Relaxed structures: Fm-3m Ag(111) on Aea2 Si2CN4(100)

5 cells of Ag(111) on 1 of Si2CN4(100), with [1-21] along [001]; the film is strained by −3.3% and −3.5% in the plane and +2.8% along its normal. The learned potential PET-MAD placed the film on the substrate, for up to three pairs of terminations. DFT then relaxed up to 6 Å on each side of the interface, with the rest of the substrate held and the rest of the film rigid, and the same atoms of each slab alone.

The strained slab of Fm-3m Ag(111) alone (Ag25), relaxed in r2SCAN+rVV10:
25
Lattice="4.8351 0 0 2.4176 6.9684 0 0 0 23.04" pbc="T T F"
Ag 0.716 0.383 6.671
Ag 3.134 1.777 6.671
Ag 5.551 3.17 6.671
Ag 3.134 4.564 6.671
Ag 5.551 5.958 6.671
Ag 3.941 0.384 9.109
Ag 1.524 1.778 9.109
Ag 3.941 3.171 9.109
Ag 6.359 4.565 9.109
Ag 3.941 5.959 9.109
Ag 2.329 0.384 11.52
Ag 4.747 1.778 11.52
Ag 2.329 3.172 11.52
Ag 4.747 4.565 11.52
Ag 2.329 5.959 11.52
Ag 0.717 0.387 13.931
Ag 3.134 1.781 13.931
Ag 5.552 3.175 13.931
Ag 3.134 4.569 13.931
Ag 5.552 5.962 13.931
Ag 3.942 0.387 16.369
Ag 1.524 1.78 16.369
Ag 3.942 3.174 16.369
Ag 6.359 4.567 16.369
Ag 3.942 5.961 16.369
